Relaxed structures from a DFT study of interstitial Fe in SiC (P63mc)

They can include metastable forms and reference structures, such as a clean host or a free molecule. Learned potentials proposed many of the starting structures, and made any amorphous part.

A periodic cell (C48FeSi48, charge +1, atomic moments summing to 2.8 μB), relaxed in r2SCAN:
97
Lattice="0 0 10.0772 9.2335 5.3309 0 0 10.6619 0" pbc="T T T"
Si 3.072 5.322 0.002
Si 6.147 5.328 0.001
Si 4.605 7.988 0.002
Si 6.146 10.659 0.002
Si 9.222 10.653 0.002
Si 7.69 13.319 0.001
C 1.53 2.679 1.879
C 3.076 5.316 1.891
C 6.149 5.333 1.89
C 1.529 7.921 1.862
C 4.598 7.987 1.891
C 7.626 8.023 1.862
C 3.087 10.645 1.879
C 9.218 10.647 1.891
C 6.144 10.664 1.891
C 7.695 13.318 1.89
C 4.668 13.355 1.862
C 9.208 15.976 1.881
Si 9.112 7.165 2.444
Si 1.529 9.638 2.444
Si 3.179 12.495 2.439
Si 1.529 4.447 2.525
Si 4.619 4.454 2.525
Si 3.077 7.081 2.524
Si 6.123 7.102 2.524
Si 4.617 9.76 2.525
Si 7.672 9.784 2.524
Si 6.168 12.433 2.525
Si 9.213 12.411 2.524
Si 7.673 15.09 2.524
Fe 1.532 11.545 3.47
C 4.61 4.439 4.416
C 1.529 4.451 4.418
C 3.069 7.097 4.416
C 6.141 7.102 4.415
C 4.621 9.758 4.418
C 7.681 9.769 4.416
C 6.15 12.432 4.417
C 9.222 12.427 4.415
C 7.671 15.089 4.417
C 9.182 7.124 4.455
C 1.528 9.719 4.455
C 3.109 12.456 4.457
Si 3.076 5.327 5.045
Si 6.141 5.329 5.044
Si 4.606 7.982 5.045
Si 6.152 10.659 5.045
Si 9.217 10.657 5.044
Si 7.687 13.313 5.044
Si 1.53 2.721 5.092
Si 1.529 7.961 5.056
Si 7.661 8.003 5.055
Si 3.123 10.624 5.093
Si 4.633 13.335 5.058
Si 9.17 15.955 5.091
C 3.071 5.322 6.929
C 6.147 5.327 6.928
C 1.53 7.98 6.937
C 4.605 7.987 6.928
C 7.678 7.994 6.937
C 6.147 10.658 6.929
C 9.221 10.654 6.928
C 4.615 13.324 6.939
C 7.688 13.319 6.928
C 1.53 2.665 6.954
C 3.075 10.651 6.954
C 9.219 15.983 6.952
Si 3.079 3.553 7.567
Si 1.531 6.201 7.559
Si 4.609 6.212 7.562
Si 7.677 6.218 7.565
Si 3.07 8.867 7.566
Si 6.138 8.883 7.559
Si 9.216 8.884 7.566
Si 1.531 11.544 7.563
Si 4.618 11.548 7.568
Si 7.686 11.544 7.562
Si 6.158 14.215 7.56
Si 9.226 14.199 7.565
C 1.532 6.197 9.449
C 6.135 8.887 9.449
C 6.162 14.217 9.45
C 3.077 3.547 9.458
C 4.609 6.214 9.456
C 7.683 6.219 9.456
C 3.067 8.871 9.457
C 9.218 8.88 9.456
C 1.531 11.543 9.455
C 4.613 11.55 9.459
C 7.687 11.543 9.457
C 9.229 14.203 9.456
Si 1.529 2.661 10.061
Si 1.53 7.968 10.052
Si 7.667 8 10.052
Si 3.071 10.652 10.061
Si 4.627 13.331 10.052
Si 9.221 15.984 10.062

A periodic cell (C48FeSi48, charge +3, atomic moments summing to 0.6 μB), relaxed in r2SCAN:
97
Lattice="0 0 10.0772 9.2335 5.3309 0 0 10.6619 0" pbc="T T T"
Si 3.075 5.324 0.006
Si 6.155 5.329 0.007
Si 4.608 7.991 0.005
Si 6.149 10.66 0.006
Si 9.228 10.655 0.004
Si 7.695 13.323 0.007
C 1.528 2.638 1.924
C 4.685 2.705 1.857
C 3.074 5.305 1.894
C 6.162 5.336 1.895
C 1.53 7.9 1.857
C 4.59 7.993 1.893
C 7.608 8.034 1.856
C 9.218 10.637 1.892
C 0.011 10.666 1.923
C 3.049 10.666 1.923
C 6.133 10.669 1.894
C 7.703 13.327 1.895
Si 3.228 1.864 2.463
Si 1.529 4.447 2.549
Si 4.628 4.463 2.527
Si 3.081 7.072 2.524
Si 6.115 7.106 2.525
Si 9.066 7.193 2.459
Si 1.529 9.584 2.461
Si 4.615 9.762 2.55
Si 7.665 9.793 2.523
Si 6.178 12.437 2.526
Si 9.213 12.403 2.525
Si 7.681 15.095 2.551
Fe 1.534 11.544 3.225
C 1.528 4.446 4.429
C 4.605 4.433 4.416
C 3.065 7.102 4.414
C 6.146 7.099 4.415
C 9.232 7.095 4.407
C 1.53 9.779 4.412
C 4.616 9.759 4.429
C 7.684 9.765 4.414
C 3.059 12.423 4.412
C 6.142 12.431 4.415
C 9.223 12.433 4.415
C 7.676 15.091 4.43
Si 1.526 7.974 5.045
Si 7.669 7.996 5.043
Si 4.618 13.326 5.049
Si 1.525 2.705 5.084
Si 3.07 5.326 5.053
Si 6.139 5.324 5.053
Si 9.181 5.301 5.085
Si 4.604 7.98 5.052
Si 3.107 10.628 5.088
Si 6.149 10.655 5.052
Si 9.214 10.657 5.051
Si 7.681 13.312 5.053
C 1.531 2.659 6.944
C 3.073 5.321 6.931
C 6.148 5.327 6.932
C 1.531 7.991 6.926
C 4.606 7.986 6.931
C 7.69 7.988 6.925
C 3.071 10.653 6.946
C 6.148 10.659 6.931
C 9.223 10.654 6.93
C 4.606 13.318 6.93
C 7.69 13.319 6.932
C 9.225 15.985 6.944
Si 3.068 3.548 7.571
Si 1.528 6.202 7.558
Si 4.604 6.21 7.572
Si 7.68 6.213 7.569
Si 3.067 8.871 7.57
Si 6.136 8.88 7.558
Si 9.219 8.881 7.567
Si 1.527 11.542 7.566
Si 4.609 11.541 7.571
Si 7.683 11.542 7.57
Si 6.152 14.211 7.561
Si 9.222 14.204 7.57
C 1.532 6.2 9.445
C 6.136 8.886 9.444
C 6.161 14.216 9.445
C 3.073 3.544 9.466
C 4.611 6.212 9.462
C 7.691 6.217 9.463
C 3.066 8.879 9.463
C 9.225 8.875 9.462
C 1.532 11.545 9.455
C 4.606 11.548 9.465
C 7.687 11.545 9.461
C 9.231 14.21 9.464
Si 7.669 8.005 10.049
Si 1.533 2.65 10.071
Si 1.534 7.966 10.05
Si 0.006 10.663 10.072
Si 3.062 10.662 10.071
Si 4.634 13.334 10.052

A periodic cell (C48FeSi48, charge +3, atomic moments summing to 2.7 μB), relaxed in r2SCAN:
97
Lattice="0 0 10.0772 9.2335 5.3309 0 0 10.6619 0" pbc="T T T"
Si 3.068 5.324 0.001
Si 4.606 7.986 0
Si 6.146 10.654 0
Si 9.221 10.655 0
C 4.694 13.37 1.849
C 1.524 2.637 1.919
C 3.066 5.306 1.893
C 6.151 5.335 1.889
C 1.526 7.912 1.86
C 4.589 7.989 1.89
C 7.617 8.025 1.86
C 9.216 10.638 1.891
C 3.048 10.661 1.917
C 6.13 10.661 1.892
C 7.697 13.318 1.889
C 9.208 15.977 1.879
Si 9.08 7.144 2.426
Si 1.496 9.621 2.425
Si 3.223 12.52 2.37
Si 1.522 4.449 2.541
Si 4.622 4.466 2.522
Si 3.076 7.077 2.52
Si 6.116 7.101 2.52
Si 4.615 9.752 2.54
Si 7.668 9.785 2.521
Si 6.18 12.428 2.522
Si 9.209 12.405 2.52
Si 7.665 15.085 2.527
Fe 1.642 0.948 3.487
C 4.605 4.442 4.412
C 1.529 4.46 4.424
C 3.071 7.111 4.414
C 6.152 7.097 4.412
C 9.229 7.075 4.41
C 1.51 9.785 4.409
C 4.628 9.754 4.423
C 7.694 9.765 4.414
C 6.15 12.427 4.412
C 9.223 12.439 4.412
C 3.111 12.457 4.441
C 7.666 15.086 4.417
Si 1.518 2.754 5.118
Si 3.076 5.333 5.056
Si 6.138 5.325 5.053
Si 1.527 7.956 5.052
Si 4.613 7.977 5.056
Si 7.655 8.005 5.051
Si 3.146 10.598 5.118
Si 6.158 10.658 5.055
Si 9.215 10.666 5.057
Si 4.654 13.348 5.067
Si 7.682 13.313 5.053
Si 9.148 15.942 5.112
C 3.071 5.326 6.933
C 6.145 5.327 6.929
C 1.531 7.997 6.926
C 4.608 7.985 6.933
C 7.693 7.986 6.926
C 6.149 10.656 6.933
C 9.221 10.657 6.934
C 4.613 13.323 6.94
C 7.687 13.317 6.929
C 1.53 2.66 6.957
C 3.071 10.654 6.957
C 9.216 15.981 6.956
Si 3.08 3.555 7.571
Si 1.53 6.204 7.558
Si 4.609 6.21 7.57
Si 7.672 6.213 7.569
Si 3.073 8.864 7.571
Si 6.139 8.882 7.558
Si 9.214 8.887 7.572
Si 1.523 11.539 7.563
Si 4.621 11.549 7.571
Si 7.684 11.545 7.57
Si 6.161 14.216 7.56
Si 9.218 14.196 7.569
C 1.529 6.2 9.446
C 6.136 8.883 9.446
C 6.166 14.219 9.444
C 3.072 3.543 9.466
C 4.605 6.211 9.46
C 7.68 6.218 9.456
C 3.065 8.874 9.466
C 9.22 8.876 9.466
C 1.522 11.538 9.451
C 4.606 11.548 9.466
C 7.683 11.541 9.46
C 9.227 14.2 9.457
Si 1.526 2.647 10.049
Si 1.526 7.965 10.047
Si 7.662 7.997 10.048
Si 3.057 10.657 10.049
Si 4.638 13.337 10.035
Si 9.212 15.979 10.048
Si 6.144 5.328 10.076
Si 7.688 13.316 10.076

A periodic cell (C48FeSi48, charge +3, atomic moments summing to 4.2 μB), relaxed in r2SCAN:
97
Lattice="0 0 10.0772 9.2335 5.3309 0 0 10.6619 0" pbc="T T T"
C 1.529 2.658 1.889
C 3.073 5.313 1.888
C 6.154 5.333 1.888
C 1.529 7.915 1.859
C 4.595 7.991 1.888
C 7.621 8.026 1.859
C 9.219 10.643 1.888
C 3.067 10.655 1.89
C 6.139 10.665 1.889
C 7.697 13.322 1.889
C 4.672 13.358 1.859
C 9.224 15.986 1.889
Si 3.178 1.835 2.378
Si 9.112 7.163 2.384
Si 1.526 9.638 2.382
Si 1.528 4.455 2.524
Si 4.619 4.458 2.518
Si 3.081 7.079 2.518
Si 6.118 7.1 2.519
Si 4.623 9.756 2.524
Si 7.672 9.789 2.518
Si 6.171 12.431 2.518
Si 9.209 12.408 2.519
Si 7.667 15.087 2.524
Fe 1.536 11.543 3.673
C 4.603 4.438 4.41
C 1.529 4.468 4.415
C 3.073 7.105 4.41
C 6.146 7.095 4.411
C 9.199 7.115 4.425
C 1.528 9.736 4.427
C 4.636 9.749 4.415
C 7.691 9.769 4.411
C 3.096 12.448 4.43
C 6.146 12.426 4.41
C 9.219 12.434 4.411
C 7.656 15.081 4.415
Si 1.528 2.785 5.135
Si 3.08 5.336 5.051
Si 6.13 5.328 5.052
Si 9.114 5.261 5.134
Si 1.53 7.938 5.057
Si 4.612 7.973 5.051
Si 7.641 8.015 5.056
Si 3.179 10.591 5.137
Si 6.163 10.659 5.051
Si 9.212 10.667 5.052
Si 4.652 13.346 5.057
Si 7.68 13.304 5.052
C 3.071 5.325 6.929
C 6.145 5.326 6.929
C 1.53 7.99 6.931
C 4.608 7.986 6.929
C 7.686 7.989 6.931
C 6.149 10.656 6.929
C 9.222 10.656 6.929
C 4.608 13.321 6.932
C 7.686 13.318 6.929
C 1.53 2.666 6.964
C 3.075 10.651 6.965
C 9.218 15.982 6.963
Si 3.085 3.561 7.572
Si 1.531 6.202 7.559
Si 4.608 6.213 7.567
Si 7.667 6.219 7.572
Si 3.075 8.857 7.573
Si 6.138 8.883 7.559
Si 9.21 8.892 7.572
Si 1.53 11.543 7.566
Si 4.629 11.55 7.572
Si 7.686 11.543 7.567
Si 6.157 14.214 7.559
Si 9.221 14.189 7.572
C 1.531 6.199 9.446
C 6.135 8.885 9.446
C 1.531 11.544 9.45
C 6.161 14.217 9.446
C 3.076 3.548 9.46
C 4.609 6.213 9.457
C 7.683 6.218 9.46
C 3.067 8.874 9.461
C 9.22 8.878 9.46
C 4.613 11.549 9.46
C 7.687 11.544 9.457
C 9.228 14.204 9.46
Si 1.53 2.661 10.042
Si 1.53 7.965 10.043
Si 7.665 8.002 10.044
Si 3.071 10.655 10.042
Si 4.63 13.333 10.042
Si 9.223 15.985 10.041
Si 3.072 5.326 10.075
Si 6.144 5.326 10.075
Si 4.607 7.986 10.075
Si 6.15 10.657 10.076
Si 9.221 10.656 10.075
Si 7.686 13.317 10.075

A periodic cell (C48FeSi48, charge +2), relaxed in r2SCAN:
97
Lattice="0 0 10.0772 9.2335 5.3309 0 0 10.6619 0" pbc="T T T"
Si 3.077 5.339 0.017
Si 9.224 5.325 0.017
Si 6.176 5.359 0.003
Si 1.523 7.961 0.003
Si 4.629 7.963 0.002
Si 7.657 8 0.003
Si 6.162 10.657 0.016
Si 9.209 10.69 0.002
Si 7.729 13.331 0.003
Fe 3.077 1.776 0.627
C 1.549 2.658 1.872
C 4.604 2.658 1.875
C 3.076 5.337 1.892
C 6.155 5.327 1.885
C 9.226 5.327 1.892
C 1.54 7.995 1.885
C 4.612 7.997 1.885
C 7.693 7.998 1.885
C 3.076 10.675 1.873
C 6.16 10.658 1.891
C 9.231 10.658 1.885
C 7.691 13.328 1.885
Si 7.688 4.439 2.527
Si 1.543 4.46 2.521
Si 4.607 4.46 2.522
Si 3.075 7.111 2.528
Si 6.153 7.106 2.525
Si 9.217 7.092 2.521
Si 1.516 9.768 2.522
Si 4.633 9.768 2.52
Si 7.695 9.77 2.527
Si 6.166 12.422 2.522
Si 9.231 12.437 2.525
Si 3.077 1.776 2.715
C -0.001 1.778 4.414
C 1.535 4.438 4.414
C 4.615 4.438 4.414
C 7.695 4.443 4.415
C 3.075 7.103 4.416
C 6.153 7.107 4.408
C 1.539 9.773 4.414
C 4.611 9.773 4.413
C 7.689 9.774 4.416
C 6.151 12.44 4.414
C 9.231 12.438 4.408
C 3.075 1.776 4.509
Si 3.076 5.329 5.041
Si 6.16 5.335 5.032
Si 9.232 5.331 5.041
Si 1.535 7.987 5.033
Si 4.617 7.988 5.033
Si 7.685 7.998 5.033
Si 6.152 10.661 5.041
Si 9.226 10.667 5.033
Si 7.7 13.329 5.033
Si 1.511 2.68 5.064
Si 4.64 2.679 5.065
Si 3.076 10.631 5.064
C 0.004 0.002 6.937
C 1.526 2.671 6.945
C 4.626 2.671 6.945
C 3.076 5.324 6.937
C 6.159 5.336 6.918
C 1.534 7.988 6.918
C 4.618 7.988 6.918
C 7.685 7.997 6.918
C 3.076 10.648 6.945
C 6.149 10.664 6.937
C 9.227 10.668 6.918
C 7.701 13.328 6.918
Si 1.541 0.89 7.547
Si 3.077 3.549 7.548
Si 6.183 3.569 7.526
Si 3.077 8.851 7.527
Si 9.204 8.901 7.527
Si 4.612 11.552 7.548
Si 1.534 6.213 7.551
Si 4.621 6.213 7.551
Si 7.696 6.226 7.551
Si 0.006 8.883 7.551
Si 6.148 8.883 7.551
Si 7.691 11.556 7.552
C 6.239 3.603 9.421
C 1.53 6.199 9.449
C 4.624 6.201 9.449
C 3.076 8.787 9.421
C 6.135 8.887 9.449
C 9.148 8.932 9.421
C 7.682 11.567 9.45
C 3.076 3.543 9.465
C 7.707 6.236 9.45
C 0.02 8.887 9.45
C 1.548 11.554 9.464
C 4.607 11.555 9.464
Si 1.374 2.76 10.008
Si 4.78 2.759 10.007
Si 3.075 10.472 10.006

A periodic cell (C48FeSi48, charge +1, atomic moments summing to 2.6 μB), relaxed in r2SCAN:
97
Lattice="0 0 10.0772 9.2335 5.3309 0 0 10.6619 0" pbc="T T T"
C 1.53 2.667 1.87
C 4.614 2.666 1.872
C 3.077 5.342 1.866
C 6.152 5.338 1.868
C 9.222 5.333 1.869
C 1.528 8.006 1.872
C 4.611 8.006 1.87
C 7.681 8 1.874
C 3.067 10.662 1.87
C 6.141 10.666 1.875
C 9.215 10.673 1.868
C 7.682 13.336 1.874
Si 4.62 4.442 2.482
Si 7.684 4.447 2.503
Si 1.525 4.455 2.458
Si 3.071 7.125 2.484
Si 6.143 7.111 2.502
Si 9.216 7.105 2.486
Si 1.526 9.781 2.503
Si 4.605 9.778 2.503
Si 7.676 9.776 2.493
Si 3.076 12.435 2.487
Si 6.15 12.44 2.505
Si 9.22 12.452 2.493
C 1.545 4.422 4.326
C 4.65 4.436 4.373
C 7.689 4.445 4.396
C 3.08 7.142 4.376
C 6.149 7.112 4.397
C 9.204 7.086 4.383
C 1.53 9.774 4.397
C 4.608 9.775 4.396
C 7.658 9.771 4.387
C 3.098 12.41 4.383
C 6.149 12.439 4.4
C 9.219 12.466 4.388
Si 1.538 2.551 4.935
Si 4.618 2.666 5.016
Si 6.17 5.34 5.023
Si 3.199 5.399 4.956
Si 1.532 8.002 5.022
Si 4.623 8.013 5.023
Si 7.685 8 5.02
Si 3.075 10.643 5.025
Si 6.128 10.669 5.028
Si 9.108 10.732 5.008
Si 7.674 13.343 5.027
Si 9.221 15.977 5.024
Fe 1.556 4.454 6.246
C 1.528 2.596 6.94
C 6.15 5.337 6.91
C 9.215 5.329 6.908
C 3.142 5.387 6.904
C 1.525 8.027 6.908
C 4.607 8.009 6.909
C 7.67 7.995 6.906
C 3.064 10.662 6.91
C 6.129 10.667 6.914
C 4.632 13.318 6.903
C 7.675 13.342 6.912
C 9.123 10.726 6.951
Si 6.153 3.569 7.546
Si 7.686 6.219 7.546
Si 3.073 8.892 7.545
Si 6.139 8.897 7.546
Si 4.601 11.543 7.547
Si 9.21 14.225 7.544
Si 3.144 3.485 7.609
Si 4.64 6.25 7.56
Si 1.489 6.308 7.601
Si 9.152 8.872 7.595
Si 1.519 11.515 7.558
Si 7.635 11.58 7.566
C 1.529 0.886 9.442
C 6.146 3.564 9.438
C 4.619 6.234 9.443
C 7.689 6.227 9.437
C 3.071 8.888 9.437
C 6.149 8.894 9.437
C 4.604 11.554 9.439
C 7.668 11.566 9.449
C 9.222 14.22 9.437
C 3.079 3.557 9.461
C 1.528 6.23 9.456
C 9.218 8.891 9.456
Si 1.527 2.662 10.062
Si 3.08 5.345 10.058
Si 6.152 5.339 10.063
Si 9.221 5.332 10.063
Si 1.528 8.015 10.07
Si 4.612 8.007 10.064
Si 7.676 7.998 10.071
Si 3.068 10.662 10.063
Si 6.14 10.668 10.069
Si 9.208 10.675 10.062
Si 4.622 13.324 10.072
Si 7.681 13.338 10.067

A periodic cell (C92FeSi92, charge +2), relaxed in r2SCAN:
185
Lattice="1.5389 7.9964 10.0772 10.7724 7.9964 0 -9.2335 10.6619 0" pbc="T T T"
Si -0.001 5.334 0.001
Si 3.078 5.333 0.001
Si -4.617 7.995 0.001
Si -1.542 7.992 0.004
Si 1.537 7.992 0.007
Si 4.617 7.992 0.003
Si 7.694 7.996 0
Si -3.078 10.657 0.003
Si -0.004 10.655 0.006
Si 3.073 10.655 0.004
Si -1.532 13.327 0
Si 1.537 13.318 0
Si 4.617 13.318 -0.001
Si 0 15.994 0.001
C 1.538 2.642 1.921
C 0.001 5.326 1.892
C 3.077 5.325 1.893
C -4.625 8.001 1.892
C -1.542 7.993 1.892
C 1.538 7.992 1.894
C 4.617 7.993 1.891
C 7.702 8.001 1.892
C -6.177 10.673 1.921
C -3.084 10.662 1.894
C -0.005 10.655 1.893
C 3.072 10.655 1.891
C 6.139 10.66 1.887
C 9.151 10.71 1.851
C -1.521 13.33 1.888
C 1.537 13.309 1.888
C 4.618 13.309 1.888
C 7.679 13.338 1.886
C -4.535 13.374 1.851
C 3.077 15.896 1.853
C -3.065 16.005 1.886
C 0.007 15.997 1.892
C 1.558 18.669 1.921
Si -1.559 4.48 2.52
Si 1.538 4.456 2.545
Si -3.081 7.113 2.522
Si -0.001 7.11 2.523
Si 3.077 7.109 2.523
Si 6.158 7.113 2.523
Si -4.607 9.766 2.546
Si -1.538 9.767 2.524
Si 1.535 9.769 2.524
Si 4.606 9.77 2.524
Si 7.654 9.772 2.522
Si 10.606 9.869 2.46
Si -3.037 12.436 2.521
Si 0.004 12.427 2.524
Si 3.077 12.427 2.525
Si 6.152 12.432 2.524
Si -5.99 12.534 2.46
Si -4.597 15.141 2.52
Si -1.535 15.107 2.523
Si 1.517 15.067 2.523
Si 4.637 15.067 2.523
Si 3.076 17.577 2.462
Si -0.012 17.764 2.547
Fe 3.077 19.546 3.215
C 1.539 4.455 4.427
C 0 7.11 4.416
C 3.078 7.109 4.417
C -4.607 9.765 4.427
C -1.537 9.771 4.417
C 1.538 9.772 4.418
C 4.616 9.772 4.418
C 7.695 9.772 4.413
C -6.168 12.431 4.409
C -3.08 12.436 4.411
C -0.001 12.437 4.418
C 3.076 12.436 4.419
C 6.154 12.438 4.418
C 9.235 12.438 4.411
C -4.619 15.103 4.411
C -1.542 15.102 4.416
C 1.537 15.104 4.415
C 4.616 15.104 4.414
C 7.697 15.102 4.416
C -3.083 17.768 4.417
C -0.013 17.762 4.429
C 3.076 17.782 4.411
C 1.549 20.428 4.409
Si -0.006 5.342 5.047
Si -1.538 7.996 5.043
Si 1.539 7.998 5.042
Si 4.614 7.998 5.041
Si -3.066 10.659 5.046
Si 0.002 10.66 5.043
Si 3.076 10.659 5.041
Si 6.15 10.663 5.043
Si 9.218 10.67 5.038
Si -4.601 13.335 5.038
Si -1.537 13.328 5.042
Si 1.539 13.32 5.044
Si 4.614 13.321 5.044
Si 7.69 13.328 5.042
Si -6.15 16.004 5.047
Si -3.076 15.994 5.044
Si -0.008 15.981 5.049
Si 3.077 15.973 5.042
Si 6.162 15.98 5.048
Si -1.554 18.657 5.048
Si 1.493 18.632 5.085
Si 4.659 18.631 5.085
Si 3.076 21.373 5.082
C 1.54 7.998 6.931
C -3.08 10.659 6.928
C 0 10.662 6.933
C 3.078 10.663 6.931
C 6.157 10.661 6.932
C -4.624 13.321 6.918
C -1.543 13.327 6.926
C 1.538 13.327 6.931
C 4.617 13.327 6.931
C 7.698 13.328 6.926
C 10.774 13.33 6.931
C -6.155 15.994 6.934
C -3.081 15.993 6.93
C -0.004 15.989 6.932
C 3.076 15.997 6.923
C 6.156 15.989 6.932
C 9.236 15.993 6.93
C -4.618 18.659 6.931
C -1.542 18.657 6.933
C 1.534 18.654 6.945
C 4.615 18.654 6.944
C 0.009 21.319 6.919
C 3.076 21.322 6.941
Si 7.699 11.554 7.548
Si 0.001 8.884 7.558
Si 3.078 8.887 7.552
Si -1.543 11.551 7.553
Si 1.54 11.551 7.558
Si 4.616 11.55 7.558
Si -3.079 14.216 7.555
Si -0.003 14.211 7.561
Si 3.077 14.212 7.559
Si 6.158 14.212 7.561
Si 9.234 14.219 7.56
Si -7.695 16.887 7.559
Si -4.615 16.885 7.56
Si -1.542 16.878 7.564
Si 1.533 16.871 7.569
Si 4.619 16.871 7.569
Si 7.697 16.878 7.562
Si -3.081 19.545 7.56
Si -0.009 19.547 7.569
Si 3.075 19.543 7.572
Si 6.16 19.544 7.565
Si 1.536 22.219 7.566
Si 4.62 22.212 7.558
C -1.553 11.556 9.442
C -1.523 22.218 9.439
C 4.617 22.197 9.444
C 3.079 8.887 9.453
C 1.541 11.55 9.461
C 4.617 11.549 9.46
C -3.086 14.216 9.45
C -0.003 14.212 9.455
C 3.078 14.214 9.454
C 6.157 14.212 9.455
C 9.238 14.219 9.454
C -4.619 16.885 9.462
C -1.542 16.879 9.457
C 1.537 16.875 9.458
C 4.615 16.875 9.458
C 7.695 16.879 9.456
C 10.776 16.883 9.461
C -3.08 19.546 9.462
C -0.002 19.547 9.459
C 3.073 19.54 9.457
C 6.15 19.542 9.454
C 1.543 22.213 9.456
C 3.08 24.881 9.461
Si -0.02 10.675 10.04
Si -3.057 21.335 10.039
Si 4.617 23.967 10.042
Si 1.549 8.004 10.067
Si 3.079 10.653 10.067
Si -1.546 13.331 10.073
Si 7.701 13.332 10.073
Si -4.627 18.665 10.068
Si 7.688 18.655 10.075

A periodic cell (C92FeSi92, atomic moments summing to 1.7 μB), relaxed in r2SCAN:
185
Lattice="1.5389 7.9964 10.0772 10.7724 7.9964 0 -9.2335 10.6619 0" pbc="T T T"
Si -0.005 5.339 0.003
Si 3.079 5.34 0.003
Si -4.612 7.99 0.002
Si -3.07 10.66 0.003
Fe -7.805 11.485 1.326
C 1.545 2.778 1.916
C -0.006 5.348 1.889
C 3.087 5.355 1.889
C -4.607 7.987 1.89
C -1.539 8.001 1.886
C 1.538 8.002 1.885
C 4.616 8.005 1.885
C 7.68 7.996 1.885
C -6.055 10.612 1.918
C -3.054 10.66 1.889
C 0.007 10.662 1.885
C 3.079 10.664 1.884
C 6.153 10.663 1.884
C 9.204 10.685 1.885
C -4.604 13.335 1.885
C -1.538 13.324 1.885
C 1.538 13.322 1.884
C 4.622 13.319 1.883
C 7.692 13.333 1.885
C -3.078 15.995 1.885
C -0.009 15.98 1.887
C 3.083 15.954 1.885
C 1.445 18.604 1.913
Si -1.546 4.462 2.518
Si 1.546 4.483 2.526
Si -3.074 7.107 2.517
Si -0.003 7.118 2.515
Si 3.08 7.121 2.515
Si 6.147 7.109 2.514
Si -4.578 9.761 2.527
Si -1.527 9.775 2.516
Si 1.542 9.777 2.513
Si 4.617 9.778 2.513
Si 7.683 9.773 2.518
Si -3.07 12.434 2.518
Si 0.001 12.437 2.515
Si 3.079 12.44 2.513
Si 6.159 12.437 2.515
Si -4.617 15.113 2.517
Si -1.545 15.096 2.517
Si 1.532 15.093 2.519
Si 4.631 15.087 2.518
Si -0.038 17.748 2.531
Si 10.719 9.879 2.588
Si -6.115 12.463 2.557
Si 3.142 17.67 2.589
C 1.539 4.459 4.418
C -0.003 7.113 4.407
C 3.079 7.114 4.407
C -4.602 9.767 4.421
C -1.535 9.775 4.41
C 1.54 9.777 4.405
C 4.618 9.777 4.406
C 7.694 9.773 4.413
C -6.155 12.44 4.432
C -3.079 12.438 4.414
C 0 12.44 4.409
C 3.078 12.443 4.405
C 6.156 12.439 4.41
C 9.231 12.441 4.413
C -4.618 15.105 4.412
C -1.541 15.101 4.412
C 1.538 15.105 4.414
C 4.619 15.104 4.414
C 7.696 15.103 4.411
C -3.079 17.77 4.407
C -0.01 17.764 4.42
C 3.083 17.756 4.448
C 1.53 20.446 4.447
Si -0.003 5.337 5.034
Si -1.541 7.998 5.03
Si 1.537 7.999 5.025
Si 4.619 7.998 5.027
Si -3.072 10.661 5.041
Si 0.002 10.664 5.03
Si 3.078 10.668 5.026
Si 6.154 10.664 5.034
Si -4.613 13.33 5.045
Si -1.54 13.326 5.036
Si 1.538 13.328 5.034
Si 4.617 13.327 5.035
Si 7.693 13.329 5.037
Si -6.155 15.999 5.034
Si -3.079 15.993 5.033
Si -0.004 15.989 5.041
Si 6.16 15.991 5.04
Si -1.544 18.657 5.039
Si 1.532 18.654 5.038
Si 4.63 18.654 5.044
Si 3.079 21.338 5.043
Si 9.221 10.67 5.055
Si 3.079 15.979 5.056
C 1.535 7.996 6.91
C -3.076 10.663 6.928
C -0.002 10.666 6.916
C 3.077 10.67 6.906
C 6.155 10.663 6.921
C -4.614 13.329 6.93
C -1.539 13.328 6.925
C 1.538 13.329 6.922
C 4.616 13.33 6.923
C 7.692 13.328 6.926
C 10.765 13.326 6.919
C -6.153 15.993 6.919
C -3.077 15.993 6.921
C -0.001 15.992 6.927
C 3.077 15.988 6.936
C 6.154 15.992 6.927
C 9.227 15.992 6.916
C -4.61 18.657 6.907
C -1.539 18.658 6.924
C 1.537 18.657 6.926
C 4.62 18.658 6.93
C -0.007 21.326 6.935
C 3.078 21.329 6.93
Si -0.01 8.889 7.533
Si 3.086 8.89 7.52
Si 1.536 11.551 7.545
Si 4.617 11.552 7.546
Si -7.697 16.873 7.534
Si -4.617 16.881 7.547
Si -3.077 19.548 7.548
Si -1.538 11.552 7.556
Si 7.689 11.552 7.561
Si -3.076 14.218 7.558
Si 0 14.216 7.557
Si 3.076 14.212 7.561
Si 6.154 14.217 7.557
Si 9.231 14.217 7.553
Si -1.541 16.882 7.557
Si 1.537 16.881 7.559
Si 4.616 16.88 7.56
Si 7.692 16.882 7.555
Si -0.002 19.546 7.559
Si 3.078 19.548 7.554
Si 6.158 19.548 7.559
Si 1.535 22.213 7.558
Si 4.619 22.214 7.557
C 3.08 8.887 9.35
C -1.539 11.551 9.45
C 1.525 11.562 9.441
C 4.624 11.561 9.441
C 9.229 14.216 9.449
C -4.614 16.865 9.442
C 7.688 16.883 9.449
C 10.741 16.888 9.424
C 3.078 19.547 9.448
C -3.066 19.55 9.443
C 3.067 24.849 9.426
C -3.076 14.213 9.451
C -0.003 14.22 9.451
C 3.076 14.215 9.454
C 6.155 14.22 9.45
C -1.541 16.882 9.451
C 1.537 16.882 9.452
C 4.614 16.882 9.452
C 0.002 19.545 9.451
C 6.156 19.547 9.451
C -1.544 22.212 9.454
C 1.534 22.208 9.451
C 4.617 22.212 9.451
Si 1.483 7.966 9.958
Si 3.073 10.715 10.044
Si -4.573 18.63 10.045
Si -0.002 10.662 10.072
Si -1.538 13.327 10.075
Si 7.691 13.327 10.075
Si -0.002 15.996 10.076
Si 3.076 15.994 10.075
Si 6.152 15.996 10.075
Si 9.219 15.992 10.074
Si 1.541 18.659 10.075
Si 4.616 18.659 10.074
Si 7.694 18.659 10.074
Si -3.084 21.322 10.076
Si -0.004 21.321 10.075
Si 3.077 21.323 10.073
Si 6.157 21.323 10.074
Si 1.528 23.979 10.075
Si 4.616 23.988 10.072
